Relaxed structures from a DFT study of S on N's site in Si3N4 (P63/m)

They can include metastable forms and reference structures, such as a clean host or a free molecule. Learned potentials proposed many of the starting structures, and made any amorphous part.

A periodic cell (N95SSi72, charge -1), relaxed in HSE06:
168
Lattice="0 -13.173 0 11.4082 -6.5865 0 -3.8027 6.5865 11.6245" pbc="T T T"
N 8.608 -15.313 0.726
Si 5.391 -14.673 0.729
Si 10.023 -14.312 0.726
N 5.206 -12.949 0.733
N 1.37 -11.158 0.725
N 8.984 -11.206 0.727
Si 7.398 -10.49 0.73
Si -0.221 -10.421 0.724
N 4.858 -8.763 0.722
N 0.025 -8.721 0.724
N 7.661 -8.749 0.725
Si 9.363 -8.41 0.724
Si 1.622 -8.109 0.719
Si 6.259 -7.718 0.721
S 10.546 -6.695 0.724
N 1.494 -6.394 0.714
N 5.17 -4.614 0.719
Si 3.593 -3.901 0.717
N 1.077 -2.316 0.723
N 3.803 -2.185 0.723
Si 2.4 -1.174 0.725
Si 8.992 -5.376 1.958
N 10.333 -17.41 2.171
Si 7.81 -15.822 2.188
N 6.225 -15.102 2.183
N 2.374 -13.378 2.169
N 9.996 -13.376 2.183
Si 5.181 -12.01 2.192
Si 9.822 -11.652 2.194
Si 2.198 -11.643 2.17
N 3.8 -10.974 2.181
N 6.586 -10.983 2.183
Si 4.033 -9.26 2.176
N 2.448 -8.56 2.179
N 6.217 -6.775 2.172
Si 1.43 -5.47 2.172
Si 6.019 -5.037 2.18
N 0.037 -4.476 2.183
N 2.797 -4.408 2.178
N 7.568 -4.334 2.248
Si 0.262 -2.779 2.197
N 10.003 -8.893 2.265
N 9.039 -6.384 3.508
N 8.616 -15.308 3.645
Si 5.394 -14.68 3.639
Si 10.031 -14.316 3.638
N 1.359 -11.196 3.621
Si -0.229 -10.466 3.612
Si 7.395 -10.502 3.647
N 0.014 -8.756 3.65
N 4.831 -8.756 3.631
N 7.605 -8.786 3.635
Si 1.608 -8.111 3.635
Si 9.205 -8.121 3.599
Si 6.239 -7.733 3.625
N 1.452 -6.389 3.638
N 5.161 -4.624 3.636
Si 3.591 -3.906 3.633
N 1.035 -2.195 3.632
N 3.803 -2.188 3.632
Si 2.421 -1.152 3.625
N 5.207 -12.954 3.653
N 8.958 -11.249 3.65
Si 8.988 -5.447 4.993
Si 5.176 -12.015 5.119
Si 2.201 -11.646 5.073
N 3.796 -10.974 5.086
N 6.578 -10.994 5.101
Si 4.022 -9.26 5.086
N 2.436 -8.561 5.091
N -1.392 -6.79 5.1
N 6.203 -6.789 5.08
Si 1.38 -5.431 5.083
Si -1.599 -5.073 5.097
Si 6.017 -5.062 5.078
N -0.006 -4.391 5.084
N 2.776 -4.4 5.086
N 7.609 -4.394 5.077
Si 0.206 -2.673 5.081
Si 7.816 -2.674 5.081
N -1.372 -1.959 5.074
N 6.227 -1.965 5.093
N 2.386 -0.201 5.077
N -1.026 2.18 5.06
N 8.621 -15.345 6.539
N 1.369 -11.203 6.528
N 8.971 -11.207 6.549
Si -0.221 -10.501 6.517
N -0.001 -8.784 6.538
N 4.826 -8.76 6.538
N 7.609 -8.786 6.534
Si 1.591 -8.11 6.538
Si 9.199 -8.099 6.52
Si -1.381 -7.743 6.544
Si 6.233 -7.742 6.531
N 1.409 -6.381 6.538
N 9.016 -6.375 6.489
N 5.173 -4.616 6.531
Si 3.59 -3.906 6.535
N 1.022 -2.175 6.531
N 3.803 -2.19 6.536
Si 5.395 -1.509 6.55
Si 2.424 -1.15 6.532
N 5.209 -12.959 6.581
Si 7.385 -10.5 6.556
N 3.806 -10.98 7.992
N 6.579 -10.992 8.013
Si 4.018 -9.262 7.996
N 2.426 -8.557 7.991
N -1.415 -6.79 7.999
N 6.215 -6.789 7.977
Si 1.376 -5.427 7.989
Si -1.602 -5.062 8.003
Si 6.009 -5.072 7.981
N -0.006 -4.388 7.992
N 2.777 -4.404 7.987
N 7.599 -4.391 7.985
Si 0.216 -2.672 7.985
Si 7.81 -2.674 7.988
N -1.367 -1.971 7.971
N 6.231 -1.958 7.996
N 2.397 -0.201 7.984
Si -2.425 1.154 7.953
Si 2.213 1.527 7.983
N -1.028 2.183 7.97
Si 5.184 -12.033 8.078
N 0 -8.776 9.439
N 7.62 -8.757 9.422
N 4.814 -8.721 9.432
Si 1.591 -8.098 9.445
Si -1.382 -7.74 9.45
Si 6.23 -7.729 9.438
N 1.407 -6.37 9.445
N 5.155 -4.662 9.429
Si 3.595 -3.913 9.439
N 1.028 -2.169 9.437
N 3.802 -2.197 9.439
Si -2.195 -1.521 9.426
Si 2.435 -1.145 9.441
N -2.354 0.2 9.41
N 1.358 1.963 9.426
Si -0.214 2.678 9.424
N -2.769 4.392 9.439
Si 7.377 -10.466 9.46
N -2.443 -4.61 9.454
Si 5.403 -1.533 9.472
N 5.236 0.203 9.563
N 3.766 -10.92 10.821
N 6.2 -2.306 10.806
N 6.531 -10.824 10.902
Si 4.008 -9.236 10.889
N 2.422 -8.518 10.9
N -1.428 -6.792 10.905
N 6.194 -6.79 10.893
Si 1.379 -5.423 10.902
Si -1.605 -5.057 10.904
Si 6.02 -5.066 10.884
N 7.642 -4.476 10.886
N -0.003 -4.388 10.897
N 2.783 -4.395 10.902
Si 0.229 -2.673 10.892
N -1.355 -1.972 10.883
N 2.413 -0.188 10.894
Si -2.374 1.116 10.879
Si 2.216 1.55 10.883
N -1.007 2.178 10.88
Si -3.541 3.807 10.873
Si 5.189 -11.962 11.114

A periodic cell (N95SSi72, charge -2, net moment 1 μB), relaxed in HSE06:
168
Lattice="0 -13.173 0 11.4082 -6.5865 0 -3.8027 6.5865 11.6245" pbc="T T T"
Si 5.512 -14.564 0.589
N 8.684 -15.411 0.736
Si 10.04 -14.35 0.735
N 8.959 -11.229 0.728
N 1.471 -11.03 0.729
Si -0.186 -10.52 0.731
Si 7.391 -10.485 0.723
N 0.007 -8.795 0.729
N 7.617 -8.777 0.726
N 4.829 -8.742 0.73
Si 1.599 -8.141 0.731
Si 9.219 -8.113 0.726
Si 6.246 -7.736 0.723
N 1.371 -6.421 0.725
N 8.969 -6.398 0.733
N 5.207 -4.714 0.722
Si 3.596 -4.102 0.724
N 0.907 -2.256 0.722
S 3.591 -2.073 0.721
Si 0.996 -0.429 0.724
N 5.373 -12.853 0.764
N 6.278 -15.087 2.145
N 10.408 -17.591 2.186
Si 7.82 -15.844 2.176
N 9.972 -13.399 2.186
N 2.158 -13.277 2.189
Si 5.224 -11.97 2.206
Si 9.792 -11.68 2.182
Si 2.229 -11.58 2.209
N 3.833 -10.95 2.207
N 6.602 -10.927 2.207
Si 4.026 -9.238 2.19
N 9.994 -8.612 2.201
N 2.442 -8.535 2.201
N 6.214 -6.804 2.195
Si 1.357 -5.491 2.189
Si 9.003 -5.436 2.173
Si 6.038 -5.08 2.185
N 2.802 -4.557 2.199
N -0.02 -4.451 2.191
N 7.62 -4.393 2.186
Si 0.174 -2.742 2.172
Si 2.375 -1.127 3.538
N 8.635 -15.365 3.642
Si 5.39 -14.684 3.578
N 5.214 -12.951 3.635
N 8.973 -11.214 3.642
Si -0.212 -10.482 3.642
N -0.012 -8.773 3.639
Si 9.197 -8.104 3.639
Si 6.226 -7.737 3.649
N 9.025 -6.379 3.632
N 5.187 -4.6 3.626
Si 3.585 -3.903 3.609
N 1.011 -2.22 3.607
N 3.783 -2.178 3.624
Si 10.019 -14.33 3.65
N 1.403 -11.08 3.664
Si 7.406 -10.476 3.653
N 7.608 -8.766 3.675
N 4.818 -8.743 3.654
Si 1.587 -8.125 3.663
N 1.371 -6.41 3.655
N 2.363 -0.196 5.046
Si 5.182 -12.012 5.088
Si 2.206 -11.639 5.085
N 3.805 -10.972 5.101
N 6.586 -10.988 5.095
Si 4.004 -9.254 5.105
N 2.425 -8.548 5.122
N -1.424 -6.795 5.105
N 6.191 -6.782 5.097
Si 1.379 -5.438 5.083
Si 8.988 -5.427 5.082
Si -1.591 -5.072 5.092
Si 6.013 -5.055 5.082
N -0.001 -4.395 5.085
N 2.785 -4.413 5.07
N 7.606 -4.388 5.086
Si 0.217 -2.68 5.071
Si 7.811 -2.669 5.083
N -1.37 -1.97 5.088
N 6.228 -1.961 5.057
N -1.016 2.174 5.092
N 8.619 -15.353 6.543
N 5.217 -12.962 6.539
N 1.373 -11.196 6.544
N 8.983 -11.196 6.536
Si -0.213 -10.492 6.55
Si 7.397 -10.498 6.546
N -0.006 -8.777 6.545
Si 9.197 -8.105 6.535
Si 6.214 -7.742 6.547
N 1.408 -6.374 6.535
N 9.005 -6.383 6.528
N 5.175 -4.606 6.532
Si 3.592 -3.888 6.514
N 1.024 -2.171 6.521
N 3.804 -2.176 6.507
Si 5.397 -1.514 6.513
Si 2.42 -1.138 6.5
N 4.809 -8.754 6.555
N 7.602 -8.779 6.55
Si 1.593 -8.103 6.598
Si -1.387 -7.737 6.575
Si 5.184 -12.012 7.994
N 3.802 -10.973 7.995
N 6.596 -11.006 7.994
Si 3.977 -9.242 8.015
N -1.445 -6.79 8.027
N 6.186 -6.789 7.993
Si 1.399 -5.402 7.964
Si -1.588 -5.061 7.995
Si 6.006 -5.066 7.987
N 0.003 -4.38 7.965
N 2.788 -4.368 7.961
N 7.598 -4.401 7.981
Si 0.217 -2.67 7.975
Si 7.814 -2.684 7.995
N -1.361 -1.953 7.979
N 6.225 -1.984 7.968
N 2.394 -0.199 7.969
Si -2.428 1.145 7.987
Si 2.21 1.53 7.993
N -1.018 2.15 7.993
N 2.403 -8.534 8.059
Si 7.4 -10.482 9.44
N -0.048 -8.786 9.421
N 4.889 -8.817 9.426
N 7.614 -8.773 9.448
Si 6.235 -7.746 9.441
N 1.461 -6.315 9.403
N 5.161 -4.632 9.437
N -2.394 -4.494 9.412
Si 3.586 -3.9 9.429
N 1.021 -2.167 9.429
N 3.801 -2.19 9.406
Si -2.2 -1.535 9.438
Si 5.392 -1.534 9.423
Si 2.426 -1.155 9.419
N -2.431 0.178 9.422
N 5.241 0.19 9.433
Si -1.435 -7.729 9.538
N 1.381 1.968 9.45
Si -0.218 2.677 9.455
N -2.81 4.364 9.459
Si 1.531 -8.043 9.613
Si 5.227 -12.06 10.901
N 3.849 -11.033 10.887
N 6.611 -11.009 10.896
Si 4.116 -9.334 10.89
N 2.59 -8.606 10.878
N 6.171 -6.817 10.903
N -1.667 -6.696 10.884
Si 1.398 -5.439 10.89
Si 5.984 -5.098 10.896
Si -1.578 -5 10.87
N 7.579 -4.453 10.882
N 0.026 -4.381 10.886
N 2.784 -4.366 10.883
Si 0.232 -2.67 10.894
Si 7.774 -2.744 10.898
N -1.35 -1.952 10.893
N 6.187 -2.025 10.873
N 2.41 -0.224 10.877
Si -2.448 1.101 10.888
Si 2.245 1.502 10.884
N -1.007 2.04 10.876

A periodic cell (N95SSi72, charge -2, net moment 1 μB), relaxed in HSE06:
168
Lattice="0 -13.173 0 11.4082 -6.5865 0 -3.8027 6.5865 11.6245" pbc="T T T"
N 8.631 -15.342 0.734
Si 5.402 -14.697 0.728
Si 10.031 -14.323 0.723
N 5.209 -12.971 0.727
N 1.391 -11.206 0.711
N 8.982 -11.195 0.728
Si -0.195 -10.5 0.693
Si 7.394 -10.502 0.72
N 0.003 -8.783 0.709
N 4.822 -8.761 0.717
N 7.596 -8.782 0.723
Si 1.593 -8.097 0.714
Si 9.192 -8.113 0.723
Si 6.219 -7.729 0.717
N 1.375 -6.384 0.747
N 9.021 -6.391 0.719
N 1.017 -2.16 0.733
N 3.812 -2.203 0.746
Si 2.435 -1.161 0.726
N 5.209 -4.6 0.759
Si 3.606 -3.926 0.764
N 10.401 -17.59 2.128
Si 7.824 -15.847 2.181
N 6.236 -15.141 2.186
N 2.404 -13.379 2.18
N 9.999 -13.372 2.177
Si 5.183 -12.02 2.173
Si 2.222 -11.654 2.168
Si 9.821 -11.647 2.177
N 3.811 -10.974 2.167
N 6.589 -11.004 2.175
Si 4.014 -9.258 2.171
N 2.432 -8.551 2.17
N 10.028 -8.568 2.176
N 6.192 -6.792 2.181
Si 1.383 -5.432 2.187
Si 8.997 -5.436 2.166
Si 6.027 -5.063 2.2
N 0.004 -4.385 2.193
N 2.791 -4.417 2.217
N 7.619 -4.39 2.191
Si 0.213 -2.67 2.182
N 8.623 -15.334 3.631
Si 5.393 -14.695 3.634
Si 10.032 -14.324 3.628
N 5.206 -12.97 3.625
N 1.387 -11.194 3.606
N 8.98 -11.201 3.629
Si -0.202 -10.498 3.577
Si 7.392 -10.504 3.63
N 0.002 -8.778 3.6
N 4.816 -8.763 3.628
N 7.598 -8.79 3.627
Si 1.591 -8.105 3.625
Si 9.191 -8.113 3.629
Si 6.221 -7.743 3.633
N 1.408 -6.38 3.64
N 8.996 -6.396 3.602
N 5.184 -4.611 3.648
N 1.016 -2.165 3.638
N 3.799 -2.195 3.647
Si 2.421 -1.144 3.643
Si 3.596 -3.915 3.66
N -1.036 2.158 4.955
Si 5.17 -12.022 5.082
Si 2.184 -11.622 5.097
N 3.797 -10.976 5.072
N 6.582 -11.01 5.076
Si 4.004 -9.261 5.085
N 2.419 -8.557 5.076
N -1.401 -6.784 5.076
N 6.181 -6.793 5.081
Si 1.381 -5.444 5.1
Si 8.981 -5.442 5.066
Si -1.587 -5.062 5.083
Si 6.025 -5.064 5.098
N 0.007 -4.387 5.09
N 2.797 -4.431 5.11
N 7.606 -4.385 5.067
Si 0.208 -2.666 5.094
Si 7.818 -2.674 5.084
N -1.387 -1.989 5.079
N 6.229 -1.97 5.082
N 2.388 -0.19 5.093
N 8.603 -15.307 6.529
N 5.209 -12.975 6.528
N 8.972 -11.219 6.533
N 1.342 -11.119 6.507
Si 7.384 -10.509 6.535
N -0.05 -8.811 6.517
N 4.81 -8.763 6.534
N 7.586 -8.796 6.524
Si 1.549 -8.156 6.534
Si 9.174 -8.095 6.534
Si -1.384 -7.736 6.534
Si 6.216 -7.741 6.54
N 1.389 -6.409 6.538
N 8.971 -6.392 6.493
N 1.016 -2.16 6.547
N 3.804 -2.21 6.539
Si 5.395 -1.527 6.539
Si -0.392 2.608 6.524
N 5.216 -4.605 6.557
Si 3.616 -3.932 6.558
Si 2.436 -1.143 6.551
Si -2.101 1.266 7.936
Si 5.136 -12.019 7.983
N 3.766 -10.981 7.97
N 6.57 -11.015 7.98
Si 3.993 -9.273 7.988
N 2.415 -8.553 7.98
N -1.398 -6.796 7.993
N 6.177 -6.792 7.983
Si 1.379 -5.462 7.996
Si -1.585 -5.071 7.985
Si 6.12 -5.058 7.994
N 0.008 -4.396 7.985
N 2.798 -4.449 7.997
N 7.711 -4.38 7.972
Si 0.195 -2.667 7.996
Si 7.831 -2.678 7.989
N -1.433 -2.039 7.988
N 6.232 -1.977 7.989
N 2.52 -0.193 7.996
Si 2.105 1.538 8.007
S -0.148 0.464 8.475
Si 7.397 -10.509 9.421
N -0.034 -8.856 9.448
N 4.82 -8.759 9.435
N 7.591 -8.8 9.442
Si 1.559 -8.182 9.446
Si -1.367 -7.771 9.441
Si 6.234 -7.731 9.437
N 1.389 -6.422 9.445
N -2.427 -4.635 9.435
N 5.218 -4.603 9.431
Si 3.614 -3.929 9.439
N 1.056 -2.224 9.441
Si -2.243 -1.474 9.438
Si 5.397 -1.524 9.44
Si 2.433 -1.148 9.44
N 5.216 0.202 9.441
N -2.808 4.448 9.45
N 3.808 -2.208 9.453
N -2.614 0.21 9.468
N 1.537 2.218 9.534
Si -0.237 2.505 9.483
Si 5.21 -12.026 10.893
N 3.862 -10.969 10.942
N 6.615 -11.019 10.877
Si 4.027 -9.25 10.896
N 2.446 -8.536 10.911
N -1.389 -6.804 10.896
N 6.16 -6.79 10.904
Si 1.384 -5.453 10.884
Si -1.581 -5.08 10.883
Si 6.021 -5.061 10.895
N 0.008 -4.397 10.889
N 2.802 -4.442 10.89
N 7.596 -4.369 10.932
Si 0.209 -2.674 10.883
Si 7.816 -2.666 10.899
N -1.374 -1.961 10.885
N 6.228 -1.964 10.899
N 2.395 -0.183 10.894
Si -2.453 1.144 10.889
Si 2.262 1.568 10.922
N -1.021 2.124 11.003

A periodic cell (N95SSi72, charge -3), relaxed in HSE06:
168
Lattice="0 -13.173 0 11.4082 -6.5865 0 -3.8027 6.5865 11.6245" pbc="T T T"
S 11.019 -6.522 0.434
Si 9.2 -7.982 0.551
N 8.604 -15.326 0.748
Si 5.403 -14.704 0.715
Si 10.037 -14.35 0.729
N 5.22 -12.973 0.726
N 8.963 -11.267 0.727
N 1.484 -11.028 0.73
Si -0.232 -10.553 0.713
Si 7.404 -10.51 0.729
N 0.012 -8.781 0.735
N 4.82 -8.771 0.725
N 7.591 -8.825 0.727
Si 1.589 -8.135 0.723
Si 6.256 -7.763 0.713
N 1.439 -6.396 0.725
N 5.162 -4.625 0.73
Si 3.587 -3.91 0.723
N 1.084 -2.32 0.714
N 3.802 -2.194 0.725
Si 2.395 -1.167 0.715
Si 9.007 -5.301 2.019
N 9.957 -8.647 2.129
Si 0.159 -2.682 2.143
N 10.365 -17.386 2.241
Si 7.803 -15.809 2.203
N 6.214 -15.104 2.191
N 2.388 -13.367 2.164
N 10.012 -13.385 2.187
Si 5.194 -12.028 2.188
Si 9.807 -11.662 2.179
Si 2.219 -11.625 2.168
N 3.824 -10.98 2.199
N 6.597 -11.023 2.192
Si 4.023 -9.261 2.177
N 2.448 -8.537 2.191
N 6.2 -6.782 2.165
Si 1.379 -5.431 2.167
Si 6.016 -5.047 2.181
N -0.01 -4.409 2.183
N 2.784 -4.416 2.181
N 7.553 -4.315 2.283
Si 9.193 -8.073 3.545
N 9.034 -6.342 3.544
Si 5.375 -14.686 3.638
Si 10.037 -14.311 3.645
N 1.385 -11.182 3.634
N 8.967 -11.224 3.644
Si 7.396 -10.487 3.635
Si -0.196 -10.443 3.645
N 4.828 -8.756 3.634
N 7.6 -8.772 3.635
Si 1.614 -8.08 3.638
Si 6.234 -7.729 3.618
N 1.424 -6.36 3.635
N 5.154 -4.625 3.641
Si 3.58 -3.911 3.631
N 0.995 -2.17 3.601
N 3.782 -2.191 3.631
Si 2.397 -1.15 3.61
N 8.612 -15.291 3.659
N 5.2 -12.963 3.655
N 0.029 -8.732 3.692
Si 8.998 -5.426 5.016
N -1.387 -1.948 5.04
Si 5.186 -12.014 5.112
Si 2.212 -11.647 5.082
N 3.804 -10.972 5.096
N 6.586 -10.989 5.093
Si 4.025 -9.258 5.088
N 2.446 -8.54 5.093
N -1.398 -6.779 5.107
N 6.195 -6.785 5.081
Si 1.371 -5.419 5.087
Si -1.6 -5.06 5.095
Si 6.016 -5.058 5.082
N -0.01 -4.379 5.086
N 2.772 -4.4 5.09
N 7.608 -4.383 5.097
Si 0.189 -2.658 5.055
Si 7.81 -2.665 5.089
N 6.215 -1.972 5.087
N 2.376 -0.203 5.073
N -1.01 2.196 5.088
N 8.62 -15.34 6.544
N 1.383 -11.198 6.541
N 8.973 -11.202 6.55
Si -0.207 -10.498 6.54
N 4.828 -8.763 6.541
N 7.61 -8.776 6.522
Si 1.597 -8.107 6.543
Si 9.198 -8.095 6.5
Si -1.38 -7.739 6.55
Si 6.23 -7.74 6.533
N 1.406 -6.38 6.536
N 9.023 -6.369 6.5
N 5.169 -4.622 6.536
Si 3.587 -3.908 6.541
N 1.009 -2.178 6.515
N 3.795 -2.192 6.527
Si 5.39 -1.51 6.547
Si 2.412 -1.155 6.528
N 5.217 -12.959 6.562
Si 7.386 -10.491 6.555
N 0.003 -8.78 6.554
N 3.814 -10.989 8.004
N 6.584 -10.974 7.998
Si 4.026 -9.277 8.003
N 2.436 -8.566 7.987
N -1.41 -6.794 8.003
N 6.198 -6.798 7.985
Si 1.376 -5.441 7.997
Si -1.613 -5.067 8.013
Si 6.009 -5.076 7.99
N -0.01 -4.403 7.988
N 2.775 -4.417 7.987
N 7.604 -4.396 7.986
Si 0.207 -2.685 7.973
Si 7.805 -2.674 7.996
N -1.371 -1.97 7.957
N 6.218 -1.998 7.973
N 2.376 -0.211 7.98
Si -2.419 1.154 7.967
Si 2.226 1.517 7.999
N -1.013 2.172 7.987
Si 5.208 -12.038 8.075
N 0.012 -8.795 9.443
N 4.811 -8.763 9.447
N 7.619 -8.759 9.406
Si 6.22 -7.751 9.45
N 1.424 -6.401 9.443
N 5.155 -4.672 9.432
Si 3.592 -3.921 9.447
N 1.013 -2.192 9.422
N 3.785 -2.21 9.414
Si -2.204 -1.523 9.422
Si 2.418 -1.165 9.438
N -2.363 0.201 9.417
N 1.384 1.961 9.445
Si -0.197 2.661 9.445
N -2.772 4.398 9.442
Si 7.346 -10.474 9.487
Si 1.617 -8.134 9.46
Si -1.371 -7.749 9.456
N -2.45 -4.614 9.461
Si 5.39 -1.528 9.457
N 5.273 0.18 9.48
N 6.157 -2.266 10.804
N 6.451 -10.778 10.886
Si 4.071 -9.386 10.922
N 2.455 -8.605 10.903
N -1.338 -6.789 10.895
N 6.203 -6.805 10.898
Si 1.383 -5.442 10.896
Si -1.593 -5.056 10.909
Si 6.017 -5.072 10.894
N 0.013 -4.396 10.876
N 2.788 -4.434 10.895
N 7.628 -4.448 10.883
Si 0.216 -2.677 10.891
Si 7.804 -2.722 10.884
N -1.36 -1.955 10.877
N 2.322 -0.235 10.886
Si -2.4 1.125 10.888
Si 2.234 1.497 10.91
N -1.003 2.154 10.889
N 3.822 -11.084 10.96
Si 5.288 0.888 11.286
